Relaxed structures from a DFT study of gaseous Te(iPr); name: isopropyltellurium

They can include metastable forms and fragments. An ion may have rearranged or come apart. Learned potentials proposed many of the starting structures.

The cation of Te(iPr) (3 C, 7 H and 1 Te atoms, charge +1, triplet), relaxed in ωB97X-D3(BJ):
11
pbc="F F F"
Te 0.994 -1.95 1.083
C 0.085 0.896 0.96
C -0.245 -0.42 0.258
C -0.036 -0.396 -1.255
H -0.584 1.663 0.562
H 1.11 1.214 0.76
H -0.072 0.849 2.04
H -1.255 -0.757 0.51
H -0.706 0.361 -1.672
H 0.986 -0.113 -1.517
H -0.277 -1.349 -1.729

The anion of Te(iPr) (3 C, 7 H and 1 Te atoms, charge -1, singlet), relaxed in ωB97X-D3(BJ):
11
pbc="F F F"
Te -2.471 0.518 0.073
C 0.299 0.25 -1.23
C -0.303 0.465 0.154
C 0.19 -0.602 1.125
H 1.402 0.238 -1.192
H -0.018 1.034 -1.921
H -0.039 -0.706 -1.643
H 0.008 1.446 0.524
H -0.152 -1.591 0.802
H 1.291 -0.62 1.179
H -0.207 -0.432 2.128
